Relaxed surfaces of Cu3Ni6Li3Si4 (F-43m)

Miller indices refer to the conventional cell with roughly a = 11.1 Å. A slab's termination, or an adsorbate's site, needn't be the most stable one. Unless it was free, the lattice is the bulk crystal's, which may come from another functional.

A (110) slab (18 Cu, 18 Li, 36 Ni and 24 Si atoms), relaxed in r2SCAN with the first 32 atoms held:
96
Lattice="7.8508 0 0 0 11.1027 0 0 0 23.9889" pbc="T T F"
Cu 3.925 0 10.995
Ni 1.945 1.4 10.995
Ni 5.906 1.4 10.995
Si 3.925 2.726 10.995
Si 0 2.776 10.995
Ni 1.937 4.145 10.995
Ni 5.914 4.145 10.995
Li 0 5.558 10.995
Cu 3.925 5.551 10.995
Cu 1.959 6.942 10.995
Cu 5.892 6.942 10.995
Si 0 8.327 10.995
Si 3.925 8.377 10.995
Ni 1.975 9.724 10.995
Ni 5.876 9.724 10.995
Li 0 11.096 10.995
Si 1.998 0 12.923
Si 5.853 0 12.923
Ni 0 1.406 12.933
Ni 3.925 1.379 12.946
Ni 0 4.151 12.941
Li 1.967 2.776 12.963
Li 5.884 2.776 12.963
Cu 3.925 4.161 12.962
Si 1.927 5.551 12.994
Si 5.924 5.551 12.994
Ni 0 6.93 12.97
Ni 3.925 6.957 12.984
Li 1.958 8.327 12.954
Li 5.893 8.327 12.954
Cu 0 9.712 12.954
Ni 3.925 9.702 12.976
Li 3.925 5.578 6.393
Li 3.925 11.034 6.458
Cu 0 5.562 6.979
Si 0 8.317 7.023
Cu 0 11.067 7.009
Cu 1.94 1.48 7.135
Cu 5.911 1.48 7.135
Si 3.925 2.819 7.082
Si 0 2.877 7.134
Ni 1.953 4.058 7.199
Ni 5.898 4.058 7.199
Ni 1.946 7.082 7.219
Ni 5.904 7.082 7.219
Si 3.925 8.327 7.161
Ni 1.945 9.612 7.261
Ni 5.906 9.612 7.261
Si 1.906 5.561 8.946
Si 5.945 5.561 8.946
Si 1.993 0.006 9.036
Si 5.858 0.006 9.036
Ni 3.925 1.336 8.966
Ni 0 1.403 9.036
Cu 3.925 4.251 8.952
Ni 0 6.945 9.023
Ni 3.925 6.885 8.978
Ni 3.925 9.746 9.002
Li 1.992 2.778 9.106
Li 5.859 2.778 9.106
Ni 0 4.169 9.066
Li 1.984 8.32 9.135
Li 5.866 8.32 9.135
Cu 0 9.698 9.056
Li 3.925 0.007 14.809
Li 3.925 5.542 14.805
Cu 0 5.561 14.821
Cu 0 11.072 14.798
Si 3.925 2.781 14.948
Ni 1.978 6.976 14.946
Ni 5.872 6.976 14.946
Si 0 8.281 14.939
Cu 1.945 1.445 14.997
Cu 5.906 1.445 14.997
Si 0 2.851 15
Ni 1.958 4.159 14.977
Ni 5.893 4.159 14.977
Si 3.925 8.327 14.964
Ni 1.972 9.65 15.004
Ni 5.879 9.65 15.004
Ni 3.925 1.292 16.714
Ni 3.925 6.757 16.689
Ni 0 6.914 16.747
Ni 3.925 9.866 16.706
Ni 0 1.226 16.753
Ni 0 4.31 16.779
Cu 3.925 4.272 16.77
Cu 0 9.752 16.817
Si 1.908 5.611 16.856
Si 5.943 5.611 16.856
Si 2.006 11.1 16.916
Si 5.845 11.1 16.916
Li 1.914 2.762 17.521
Li 5.937 2.762 17.521
Li 2.038 8.302 17.531
Li 5.812 8.302 17.531

A (111) slab (12 Cu, 12 Li, 24 Ni and 16 Si atoms), relaxed in r2SCAN with the first 24 atoms held:
64
Lattice="7.8508 0 0 -3.9254 6.799 0 0 0 26.1841" pbc="T T F"
Ni 0 4.533 11.049
Ni 1.975 1.14 11.075
Ni 5.876 1.14 11.075
Ni 3.925 4.518 11.075
Si 0 0 11.881
Si 3.925 0.041 11.852
Si 1.998 3.379 11.852
Si 5.853 3.379 11.852
Cu 0 2.262 12.681
Ni 3.925 2.266 12.704
Cu -1.967 5.668 12.681
Cu 1.967 5.668 12.681
Li 1.958 1.131 13.48
Li 5.893 1.131 13.48
Cu 0 4.533 13.484
Li 3.925 4.538 13.48
Ni 0 0 14.3
Ni 3.925 0.03 14.295
Ni 1.988 3.385 14.295
Ni 5.863 3.385 14.295
Si 0 2.225 15.115
Si 3.925 2.266 15.086
Si -1.998 5.686 15.115
Si 1.998 5.686 15.115
Li 3.925 0.043 6.82
Li 2 3.378 6.82
Li 5.851 3.378 6.82
Cu 0 0 7.235
Ni 0 2.282 8.122
Ni 3.925 2.266 8.1
Ni -1.949 5.658 8.122
Ni 1.949 5.658 8.122
Si 1.973 1.139 8.523
Si 5.878 1.139 8.523
Si 3.925 4.521 8.523
Si 0 4.533 8.684
Ni 3.925 0.009 9.418
Ni 1.971 3.395 9.418
Ni 5.88 3.395 9.418
Cu 0 0 9.588
Li 0 2.28 10.351
Cu 3.925 2.266 10.371
Li -1.95 5.659 10.351
Li 1.95 5.659 10.351
Ni 1.983 1.145 15.88
Ni 5.868 1.145 15.88
Cu 0 4.533 15.894
Ni 3.925 4.51 15.88
Cu 0 0 16.636
Li 3.925 0.004 16.628
Li 1.966 3.397 16.628
Li 5.885 3.397 16.628
Ni 0 2.279 17.651
Ni 3.925 2.266 17.667
Ni -1.951 5.659 17.651
Ni 1.951 5.659 17.651
Si 1.915 1.105 18.217
Si 5.936 1.105 18.217
Si 3.925 4.588 18.217
Si 0 4.533 18.256
Ni 0 0 18.937
Cu 3.925 0.015 18.899
Cu 1.976 3.392 18.899
Cu 5.875 3.392 18.899

A (100) slab (12 Cu, 12 Li, 24 Ni and 16 Si atoms), relaxed in r2SCAN with the first 24 atoms held:
64
Lattice="7.8508 0 0 0 7.8508 0 0 0 25.1926" pbc="T T F"
Ni 1.95 0 11.175
Ni 5.9 0 11.175
Ni 0 1.98 11.196
Cu 3.925 1.959 11.186
Ni 1.937 3.925 11.202
Ni 5.914 3.925 11.202
Ni 0 5.871 11.196
Cu 3.925 5.892 11.186
Si 0 0 12.521
Si 3.925 0 12.571
Li 1.967 1.958 12.571
Li 5.884 1.958 12.571
Si 0 3.925 12.571
Si 3.925 3.925 12.621
Li 1.967 5.893 12.571
Li 5.884 5.893 12.571
Ni 0 1.988 13.941
Ni 1.945 3.925 13.947
Ni 5.906 3.925 13.947
Ni 0 5.863 13.941
Cu 1.967 0 13.956
Cu 5.884 0 13.956
Ni 3.925 1.975 13.968
Ni 3.925 5.876 13.968
Si 0 0 7.376
Ni 1.988 0 8.44
Ni 5.863 0 8.44
Ni 0 1.98 8.426
Cu 1.882 3.925 8.375
Cu 5.969 3.925 8.375
Ni 0 5.87 8.426
Ni 3.925 1.871 8.54
Ni 3.925 5.98 8.54
Si 1.929 1.943 9.722
Si 5.922 1.943 9.722
Cu 3.925 3.925 9.734
Si 1.929 5.908 9.722
Si 5.922 5.908 9.722
Cu 0 0 9.833
Li 0 3.925 9.818
Li 3.925 0 9.864
Li 3.925 0 15.304
Cu 0 0 15.375
Si 1.986 2.011 15.383
Si 5.865 2.011 15.383
Li 0 3.925 15.382
Cu 3.925 3.925 15.353
Si 1.986 5.84 15.383
Si 5.865 5.84 15.383
Ni 2.016 0 16.671
Ni 5.835 0 16.671
Ni 3.925 1.949 16.748
Ni 3.925 5.902 16.748
Cu 0 1.922 16.818
Ni 1.955 3.925 16.772
Ni 5.896 3.925 16.772
Cu 0 5.929 16.818
Si 3.925 0 17.914
Si 3.925 3.925 17.933
Si 0 3.925 18.07
Li 2.016 2.011 18.56
Li 5.835 2.011 18.56
Li 2.016 5.84 18.56
Li 5.835 5.84 18.56

A (331) slab (30 Cu, 30 Li, 60 Ni and 40 Si atoms), relaxed in r2SCAN with the first 56 atoms held:
160
Lattice="7.8508 0 0 3.9254 17.1104 0 0 0 26.5815" pbc="T T F"
Ni 1.988 0.433 11.218
Ni 5.863 0.433 11.218
Ni 3.925 9.017 11.184
Ni 7.851 8.994 11.203
Si 1.927 7.647 11.497
Si 5.924 7.647 11.497
Si 3.925 16.161 11.543
Si 7.851 16.21 11.532
Cu 3.925 6.3 11.847
Ni 5.906 14.871 11.847
Ni 9.796 14.871 11.847
Ni 7.851 6.296 11.87
Li 1.967 4.952 12.164
Li 5.884 4.952 12.164
Cu 3.925 13.508 12.169
Li 7.851 13.502 12.17
Ni 3.925 3.597 12.501
Ni 7.851 3.626 12.508
Ni 5.876 12.166 12.485
Ni 9.826 12.166 12.485
Si 1.998 2.259 12.84
Si 5.853 2.259 12.84
Si 7.851 10.807 12.805
Si 3.925 10.855 12.794
Ni 3.925 0.884 13.11
Cu 7.851 0.899 13.128
Cu 5.892 9.458 13.123
Cu 9.81 9.458 13.123
Cu 3.925 8.105 13.442
Li 7.851 8.111 13.441
Li 5.884 16.661 13.447
Li 9.818 16.661 13.447
Ni 7.851 15.321 13.732
Ni 1.937 6.737 13.765
Ni 5.914 6.737 13.765
Ni 3.925 15.298 13.751
Si 5.853 13.95 14.044
Si 9.849 13.95 14.044
Si 3.925 5.355 14.09
Si 7.851 5.403 14.079
Ni 1.945 4.065 14.395
Ni 5.906 4.065 14.395
Ni 3.925 12.6 14.417
Cu 7.851 12.604 14.394
Cu 3.925 2.702 14.716
Li 7.851 2.696 14.717
Li 5.893 11.256 14.711
Li 9.809 11.256 14.711
Ni 1.975 1.359 15.032
Ni 5.876 1.359 15.032
Ni 7.851 9.9 15.048
Ni 3.925 9.93 15.055
Si 3.925 0.049 15.341
Si 0 0 15.353
Si 5.924 8.563 15.387
Si 9.778 8.563 15.387
Li 7.851 1.014 6.814
Li 5.911 9.616 6.864
Li 9.79 9.616 6.864
Cu 3.925 0.888 7.207
Li 1.936 3.903 7.62
Li 5.915 3.903 7.62
Ni 7.851 8.031 7.604
Ni 5.914 16.504 7.604
Ni 9.788 16.504 7.604
Si 1.916 6.805 7.742
Si 5.935 6.805 7.742
Ni 3.925 7.949 7.675
Si 3.925 15.348 7.743
Li 3.925 12.438 7.775
Si 7.851 15.334 7.8
Cu 3.925 5.503 8.127
Ni 7.851 5.519 8.124
Cu 5.896 13.99 8.091
Cu 9.805 13.99 8.091
Cu 7.851 12.521 8.217
Si 2.019 1.388 8.795
Si 5.831 1.388 8.795
Ni 3.925 2.738 8.793
Ni 7.851 2.721 8.822
Si 7.851 10.001 8.809
Ni 5.866 11.27 8.861
Ni 9.835 11.27 8.861
Si 3.925 9.921 8.973
Cu 7.851 0.117 9.205
Ni 5.903 8.633 9.236
Ni 9.799 8.633 9.236
Ni 7.851 17.083 9.391
Li 3.925 7.229 9.746
Cu 7.851 7.218 9.747
Li 5.848 15.759 9.713
Li 9.854 15.759 9.713
Ni 1.967 5.828 9.898
Ni 5.884 5.828 9.898
Ni 3.925 14.325 9.893
Ni 7.851 14.384 9.964
Si 7.851 4.583 10.224
Si 3.925 4.511 10.264
Si 5.851 13.071 10.299
Si 9.85 13.071 10.299
Cu 1.956 3.17 10.472
Cu 5.895 3.17 10.472
Ni 3.925 11.692 10.546
Cu 7.851 11.708 10.593
Li 3.925 1.81 10.919
Li 5.895 10.331 10.947
Li 9.807 10.331 10.947
Cu 7.851 1.779 10.969
Ni 7.851 7.142 15.642
Cu 3.925 7.171 15.667
Cu 5.876 15.719 15.69
Cu 9.825 15.719 15.69
Li 1.969 5.873 15.987
Li 5.882 5.873 15.987
Li 3.925 14.423 15.956
Cu 7.851 14.415 15.951
Ni 7.851 4.512 16.312
Ni 3.925 4.489 16.38
Ni 5.884 13.032 16.425
Ni 9.818 13.032 16.425
Si 1.998 3.154 16.593
Si 5.853 3.154 16.593
Si 3.925 11.712 16.632
Si 7.851 11.657 16.623
Ni 3.925 1.846 16.938
Cu 7.851 1.788 16.891
Ni 5.879 10.4 16.932
Ni 9.823 10.4 16.932
Li 1.999 0.393 17.15
Li 5.852 0.393 17.15
Cu 7.851 8.942 17.146
Li 3.925 8.957 17.132
Ni 1.969 7.596 17.743
Ni 5.882 7.596 17.743
Ni 3.925 16.163 17.721
Ni 7.851 16.01 17.8
Si 3.925 6.295 17.899
Si 7.851 6.355 17.908
Si 5.824 14.85 18.011
Si 9.878 14.85 18.011
Ni 3.925 13.538 18.052
Cu 1.948 4.967 18.169
Cu 5.903 4.967 18.169
Cu 7.851 13.454 18.165
Cu 7.851 3.566 18.616
Ni 1.965 2.133 18.654
Ni 5.886 2.133 18.654
Ni 3.925 10.631 18.676
Ni 7.851 10.76 18.691
Si 3.925 0.874 19.034
Si 5.943 9.538 19.089
Si 9.758 9.538 19.089
Si 7.851 0.972 19.167
Li 3.925 3.648 19.215
Cu 3.925 8.243 19.297
Ni 7.851 8.257 19.332
Li 5.823 12.264 19.277
Li 9.879 12.264 19.277
Ni 5.865 16.813 19.265
Ni 9.837 16.813 19.265

A (331) slab (30 Cu, 30 Li, 60 Ni and 40 Si atoms), relaxed in r2SCAN with the first 56 atoms held:
160
Lattice="7.8508 0 0 3.9254 17.1104 0 0 0 26.5607" pbc="T T F"
Si 1.927 5.845 11.177
Si 5.924 5.845 11.177
Si 3.925 14.36 11.223
Si 7.851 14.409 11.211
Cu 3.925 4.499 11.526
Ni 7.851 4.495 11.549
Ni 5.906 13.07 11.527
Ni 9.796 13.07 11.527
Li 1.967 3.151 11.844
Li 5.884 3.151 11.844
Cu 3.925 11.707 11.848
Li 7.851 11.701 11.849
Ni 3.925 1.795 12.18
Ni 7.851 1.825 12.187
Ni 5.876 10.365 12.164
Ni 9.826 10.365 12.164
Si 1.998 0.458 12.519
Si 5.853 0.458 12.519
Si 7.851 9.005 12.485
Si 3.925 9.054 12.473
Cu 1.959 7.657 12.802
Cu 5.892 7.657 12.802
Cu 3.925 16.208 12.807
Ni 7.851 16.194 12.789
Cu 3.925 6.304 13.121
Li 7.851 6.31 13.12
Li 5.884 14.86 13.126
Li 9.818 14.86 13.126
Ni 1.937 4.935 13.444
Ni 5.914 4.935 13.444
Ni 3.925 13.497 13.43
Ni 7.851 13.52 13.411
Si 5.853 12.149 13.724
Si 9.849 12.149 13.724
Si 3.925 3.553 13.77
Si 7.851 3.602 13.758
Ni 1.945 2.263 14.074
Ni 5.906 2.263 14.074
Ni 3.925 10.799 14.096
Cu 7.851 10.803 14.073
Cu 3.925 0.901 14.395
Li 7.851 0.894 14.396
Li 5.893 9.455 14.391
Li 9.809 9.455 14.391
Ni 3.925 8.128 14.734
Ni 7.851 8.099 14.727
Ni 5.9 16.669 14.711
Ni 9.801 16.669 14.711
Si 3.925 15.309 15.032
Si 7.851 15.358 15.02
Si 1.927 6.762 15.066
Si 5.924 6.762 15.066
Ni 7.851 5.387 15.336
Cu 5.884 13.961 15.35
Cu 9.817 13.961 15.35
Cu 3.925 5.402 15.355
Ni 5.981 14.699 7.24
Ni 9.721 14.699 7.24
Li 1.971 2.124 7.301
Li 5.88 2.124 7.301
Ni 3.925 6.183 7.34
Ni 7.851 6.266 7.266
Li 3.925 10.622 7.294
Si 1.912 5.02 7.484
Si 5.938 5.02 7.484
Si 7.851 13.468 7.504
Si 3.925 13.611 7.473
Cu 3.925 15.932 7.724
Cu 3.925 3.748 7.84
Ni 7.851 3.731 7.839
Cu 5.858 12.244 7.829
Cu 9.844 12.244 7.829
Cu 7.851 10.816 7.985
Ni 3.925 0.857 8.524
Ni 7.851 1.128 8.492
Si 7.851 8.198 8.547
Ni 5.875 9.47 8.524
Ni 9.827 9.47 8.524
Si 5.938 16.655 8.586
Si 9.763 16.655 8.586
Si 3.925 8.113 8.69
Ni 1.949 6.88 8.891
Ni 5.902 6.88 8.891
Ni 7.851 15.341 8.935
Li 3.925 5.464 9.428
Cu 7.851 5.469 9.433
Li 5.697 14.118 9.376
Li 10.004 14.118 9.376
Ni 1.969 4.027 9.613
Ni 5.882 4.027 9.613
Ni 3.925 12.487 9.583
Ni 7.851 12.655 9.686
Si 3.925 2.681 9.928
Si 7.851 2.825 9.958
Si 5.865 11.267 9.978
Si 9.837 11.267 9.978
Cu 1.898 1.329 10.213
Cu 5.952 1.329 10.213
Ni 3.925 9.904 10.202
Cu 7.851 9.908 10.283
Cu 3.925 16.725 10.331
Li 3.925 0.03 10.612
Li 1.968 8.552 10.626
Li 5.882 8.552 10.626
Ni 3.925 7.252 10.887
Ni 7.851 7.282 10.869
Ni 6.003 15.792 10.961
Ni 9.699 15.792 10.961
Li 3.925 12.624 15.642
Cu 7.851 12.619 15.633
Li 1.962 4.078 15.671
Li 5.889 4.078 15.671
Ni 3.925 2.703 16.031
Ni 7.851 2.702 15.984
Ni 5.881 11.239 16.088
Ni 9.82 11.239 16.088
Si 2.001 1.346 16.251
Si 5.849 1.346 16.251
Si 3.925 9.909 16.307
Si 7.851 9.855 16.308
Cu 7.851 0.017 16.606
Ni 3.925 0.064 16.634
Ni 1.977 8.609 16.633
Ni 5.873 8.609 16.633
Li 3.925 7.177 16.813
Cu 7.851 7.204 16.824
Li 5.952 15.739 16.828
Li 9.749 15.739 16.828
Ni 3.925 14.487 17.202
Ni 1.948 5.835 17.352
Ni 5.903 5.835 17.352
Ni 7.851 14.233 17.456
Si 3.925 4.482 17.658
Si 7.851 4.522 17.653
Ni 3.925 11.712 17.746
Si 5.817 13.046 17.724
Si 9.885 13.046 17.724
Cu 1.97 3.11 17.826
Cu 5.88 3.11 17.826
Cu 7.851 11.646 17.847
Ni 1.964 0.37 18.351
Ni 5.887 0.37 18.351
Cu 7.851 1.823 18.381
Ni 3.925 8.846 18.366
Ni 7.851 8.99 18.402
Si 7.851 16.194 18.731
Si 1.909 7.734 18.801
Si 5.942 7.734 18.801
Li 3.925 1.878 18.877
Ni 5.842 15.036 18.938
Ni 9.86 15.036 18.938
Si 3.925 16.311 18.882
Cu 3.925 6.47 18.968
Ni 7.851 6.472 18.98
Li 5.811 10.489 18.956
Li 9.891 10.489 18.956
Cu 3.925 13.534 19.361
Li 1.869 4.859 19.725
Li 5.981 4.859 19.725
Li 7.851 13.473 19.814

A (210) slab (30 Cu, 30 Li, 60 Ni and 40 Si atoms), relaxed in r2SCAN with the first 56 atoms held:
160
Lattice="11.1027 0 0 -5.5514 12.4132 0 0 0 26.5756" pbc="T T F"
Ni 1.406 0.596 11.445
Ni 4.151 0.604 11.443
Ni 6.93 0.632 11.433
Cu 9.712 0.617 11.438
Ni -1.379 6.831 11.449
Ni 1.4 6.822 11.42
Ni 4.145 6.819 11.413
Cu 6.942 6.826 11.433
Si 5.551 4.92 12.035
Si 0 5.01 12.08
Li 2.776 4.962 12.063
Li 8.327 4.968 12.052
Si -2.776 11.172 12.058
Li 0.006 11.172 12.058
Si 2.776 11.172 12.058
Li 5.545 11.172 12.058
Cu 1.391 3.105 12.682
Ni 4.172 3.099 12.667
Ni 6.952 3.109 12.695
Ni 9.697 3.111 12.703
Ni -4.145 9.334 12.67
Ni -1.4 9.326 12.673
Ni 1.379 9.298 12.682
Cu 4.161 9.314 12.677
Si 0 1.219 13.344
Li 2.776 1.247 13.302
Li 8.327 1.236 13.296
Si 5.551 1.264 13.254
Si -2.726 7.448 13.299
Cu 0 7.448 13.299
Si 2.726 7.448 13.299
Cu 5.551 7.448 13.299
Ni -1.4 5.569 13.925
Ni 1.379 5.598 13.916
Cu 4.161 5.582 13.921
Ni 6.957 5.562 13.928
Ni -4.151 11.787 13.903
Ni -1.406 11.784 13.895
Cu 1.391 11.791 13.916
Ni 4.172 11.796 13.931
Li 0.006 3.724 14.54
Si 2.776 3.724 14.54
Li 5.545 3.724 14.54
Si 8.327 3.724 14.54
Li -2.776 9.928 14.546
Si 0 9.886 14.518
Li 2.776 9.933 14.535
Si 5.551 9.975 14.563
Ni -1.379 8.065 15.149
Ni 1.379 1.85 15.165
Cu 4.161 1.866 15.16
Ni 6.957 1.886 15.153
Ni 9.702 1.879 15.155
Ni 1.4 8.074 15.178
Ni 4.145 8.077 15.185
Cu 6.942 8.07 15.165
Li 2.783 7.609 6.718
Li -2.762 7.691 6.691
Si 0.037 7.388 7.279
Si 5.505 7.454 7.286
Li 2.819 3.534 7.515
Li 8.359 3.449 7.583
Cu 6.879 5.634 7.804
Cu -1.437 11.925 7.803
Ni -1.316 5.669 7.866
Ni 1.325 5.662 7.889
Ni 4.267 5.662 7.901
Ni 1.37 11.814 7.945
Ni -4.167 11.88 7.878
Ni 4.143 11.885 7.919
Cu -0.071 9.828 8.023
Cu 5.536 9.87 8.003
Si 0.008 3.808 8.292
Si 2.826 10.059 8.339
Si 5.511 3.725 8.388
Si -2.851 10.096 8.375
Cu 1.38 1.891 8.869
Cu -1.507 8.134 8.918
Ni 1.48 8.146 8.917
Ni 4.103 8.131 8.95
Ni 6.971 8.154 8.908
Ni 4.185 1.898 8.98
Ni 6.861 1.89 8.965
Ni 9.824 1.889 8.979
Li 2.771 0.026 9.632
Li 8.32 0.04 9.643
Si 5.527 0.089 9.593
Si -2.779 6.242 9.556
Si 2.78 6.253 9.569
Si -5.527 12.402 9.573
Li -0.003 6.257 9.67
Li 5.57 6.268 9.663
Cu -1.471 4.305 10.101
Ni 1.493 4.321 10.089
Ni 6.968 4.33 10.134
Ni 4.123 4.355 10.155
Ni -4.198 10.54 10.211
Ni -1.352 10.528 10.198
Cu 1.302 10.517 10.158
Ni 4.239 10.526 10.154
Si 8.263 2.454 10.749
Cu 0.037 2.528 10.846
Si 2.826 2.461 10.771
Cu 5.546 2.513 10.844
Li -2.783 8.705 10.824
Li 2.772 8.729 10.83
Si 5.556 8.698 10.753
Si -0.008 8.64 10.854
Si 2.71 0.01 15.809
Si 8.384 0.024 15.811
Cu 11.087 0.002 15.811
Li -2.756 6.201 15.79
Si -0.004 6.248 15.784
Li 2.778 6.181 15.765
Cu 0.007 12.394 15.799
Si 5.546 6.205 15.908
Ni -1.367 4.336 16.393
Cu 1.369 4.324 16.388
Ni 4.194 4.345 16.427
Ni 6.919 4.338 16.362
Ni -4.15 10.573 16.426
Ni 4.117 10.553 16.402
Cu -1.477 10.58 16.474
Ni 1.479 10.577 16.453
Li 2.782 2.412 16.933
Li 5.534 8.635 16.92
Li 0.007 8.654 16.909
Si -0.022 2.348 17.037
Li 8.333 2.425 16.985
Si 2.779 8.654 16.979
Si 5.575 2.473 17.072
Si -2.798 8.679 17.069
Ni 1.448 6.79 17.593
Ni 4.068 6.794 17.63
Ni 7.019 6.801 17.636
Ni 1.346 0.515 17.73
Ni 4.219 0.527 17.73
Cu 6.935 0.515 17.749
Ni 9.702 0.523 17.744
Cu -1.422 6.811 17.744
Si 8.235 4.917 18.175
Si 5.487 11.038 18.223
Cu 0.035 5.009 18.349
Si 2.792 4.964 18.273
Si 0.027 10.982 18.313
Cu 5.568 5.021 18.379
Ni 1.428 3.078 18.68
Ni 4.103 3.1 18.709
Ni -1.263 9.155 18.671
Ni 1.371 9.158 18.655
Ni 4.177 9.198 18.656
Ni 6.996 3.077 18.756
Cu 9.692 3.13 18.814
Cu 6.703 9.042 18.795
Li -2.804 11.127 18.862
Li 2.774 11.202 19.122
Si 2.784 1.397 19.266
Si 8.326 1.385 19.454
Li -0.008 1.053 19.894
Li 5.561 1.09 19.921

A (210) slab (30 Cu, 30 Li, 60 Ni and 40 Si atoms), relaxed in r2SCAN with the first 64 atoms held:
160
Lattice="11.1027 0 0 -5.5514 12.4132 0 0 0 25.9667" pbc="T T F"
Ni -1.379 4.349 10.817
Ni 1.4 4.339 10.789
Ni 4.145 4.337 10.781
Cu 6.942 4.343 10.802
Ni -4.145 10.527 10.814
Ni -1.4 10.535 10.811
Cu 4.161 10.548 10.807
Ni 1.379 10.563 10.802
Si 5.551 2.438 11.404
Si 0 2.527 11.449
Li 2.776 2.48 11.432
Li 8.327 2.485 11.421
Si -2.776 8.689 11.426
Li 0.006 8.689 11.426
Si 2.776 8.689 11.426
Li 5.545 8.689 11.426
Ni 4.172 0.617 12.035
Ni -1.4 6.844 12.041
Cu 4.161 6.831 12.046
Ni 6.957 6.852 12.039
Cu 1.391 0.622 12.051
Ni 6.952 0.626 12.064
Ni 9.697 0.629 12.071
Ni 1.379 6.816 12.051
Si 0 11.194 12.623
Cu 0 4.965 12.668
Si 2.726 4.965 12.668
Cu 5.551 4.965 12.668
Si 8.377 4.965 12.668
Si 5.551 11.149 12.712
Li -2.776 11.178 12.67
Li 2.776 11.166 12.665
Ni 1.379 3.115 13.284
Cu 4.161 3.1 13.29
Ni 6.957 3.079 13.296
Ni 9.702 3.087 13.294
Ni -4.151 9.304 13.272
Ni -1.406 9.302 13.264
Cu 1.391 9.309 13.285
Ni 4.172 9.314 13.3
Li 0.006 1.241 13.909
Si 2.776 1.241 13.909
Li 5.545 1.241 13.909
Si 8.327 1.241 13.909
Li -2.776 7.445 13.915
Si 0 7.403 13.887
Li 2.776 7.451 13.903
Si 5.551 7.493 13.931
Ni -1.379 5.582 14.518
Ni 1.4 5.591 14.546
Cu 6.942 5.587 14.533
Ni -4.172 11.781 14.534
Cu -1.391 11.796 14.528
Ni 1.406 11.817 14.522
Ni 4.151 11.809 14.524
Ni 4.145 5.594 14.554
Si 0 3.746 15.106
Li 2.776 3.718 15.147
Si 5.551 3.702 15.195
Li 8.327 3.73 15.153
Si -2.826 9.931 15.15
Cu 0 9.931 15.15
Si 2.826 9.931 15.15
Cu 5.551 9.931 15.15
Li 2.804 0.991 6.811
Li 8.316 1.11 7.076
Cu 6.708 3.289 7.196
Cu -1.529 9.506 7.162
Ni 1.405 3.149 7.308
Ni 4.141 3.108 7.323
Ni -1.261 3.18 7.302
Ni -4.142 9.387 7.257
Ni 1.458 9.358 7.322
Ni 4.12 9.385 7.298
Cu 5.554 7.437 7.573
Cu -0.076 7.525 7.598
Si 0.03 1.347 7.682
Si 2.82 7.509 7.692
Si -2.84 7.569 7.748
Si 5.487 1.282 7.754
Cu -1.42 5.613 8.185
Cu -4.173 11.818 8.239
Ni 4.06 5.641 8.314
Ni 7.026 5.644 8.298
Ni 1.414 5.691 8.336
Ni -1.374 11.844 8.348
Ni 1.301 11.843 8.321
Ni 4.271 11.827 8.331
Si 8.311 3.759 8.883
Si 5.575 9.921 8.94
Si -0.027 10.025 8.929
Li 0.02 3.772 9.03
Si 2.766 3.802 8.975
Li 5.521 3.795 9.023
Li -2.786 9.966 9.016
Li 2.779 10.003 9.018
Ni 1.495 1.832 9.498
Cu 9.623 1.834 9.492
Ni 6.958 1.85 9.523
Ni 4.116 1.858 9.562
Ni -1.377 8.073 9.605
Cu 1.355 8.073 9.569
Ni 4.196 8.063 9.554
Ni 6.929 8.061 9.599
Si 5.548 6.208 10.045
Si 2.709 12.392 10.111
Cu 0.027 0.044 10.206
Cu 5.547 0.024 10.211
Li -2.754 6.203 10.159
Si -0.011 6.164 10.184
Li 2.771 6.23 10.191
Si -2.729 12.387 10.151
Ni 6.893 1.861 15.746
Cu 1.311 1.878 15.804
Ni 4.246 1.884 15.821
Ni 9.755 1.878 15.78
Ni 1.469 8.092 15.848
Ni 4.121 8.059 15.794
Ni 6.97 8.085 15.825
Cu -1.458 8.097 15.865
Li 0.002 6.147 16.29
Li 5.564 6.153 16.292
Li -2.772 12.38 16.294
Si 2.785 6.185 16.38
Si 8.33 6.174 16.41
Si 5.531 12.289 16.387
Si 0.025 12.398 16.429
Li 2.787 12.373 16.356
Cu -1.482 4.276 17.047
Ni 1.508 4.304 17.016
Ni 4.116 4.297 16.994
Ni 6.955 4.289 17.027
Ni -4.193 10.473 17.07
Ni -1.344 10.482 17.082
Cu 1.399 10.454 17.103
Ni 4.155 10.472 17.072
Si 8.223 2.384 17.532
Si 2.817 2.412 17.602
Si 5.501 8.616 17.57
Si 0.013 8.549 17.688
Cu 0.036 2.642 17.955
Cu 5.555 2.575 17.962
Ni 1.391 0.613 18.053
Ni 4.135 0.602 18.086
Ni 6.968 0.579 18.13
Ni -1.296 6.689 18.1
Ni 1.341 6.723 18.076
Ni 4.255 6.715 18.068
Cu 9.738 0.672 18.197
Cu 6.861 6.722 18.161
Li -2.749 8.748 18.319
Li 2.805 8.748 18.502
Si -2.782 11.362 18.631
Si 5.492 4.93 18.699
Si 0.064 5.003 18.693
Si 2.796 11.334 18.802
Li 5.543 10.997 19.239
Li 8.339 4.706 19.264
Li 2.785 4.788 19.252
Li 0.011 11.014 19.276
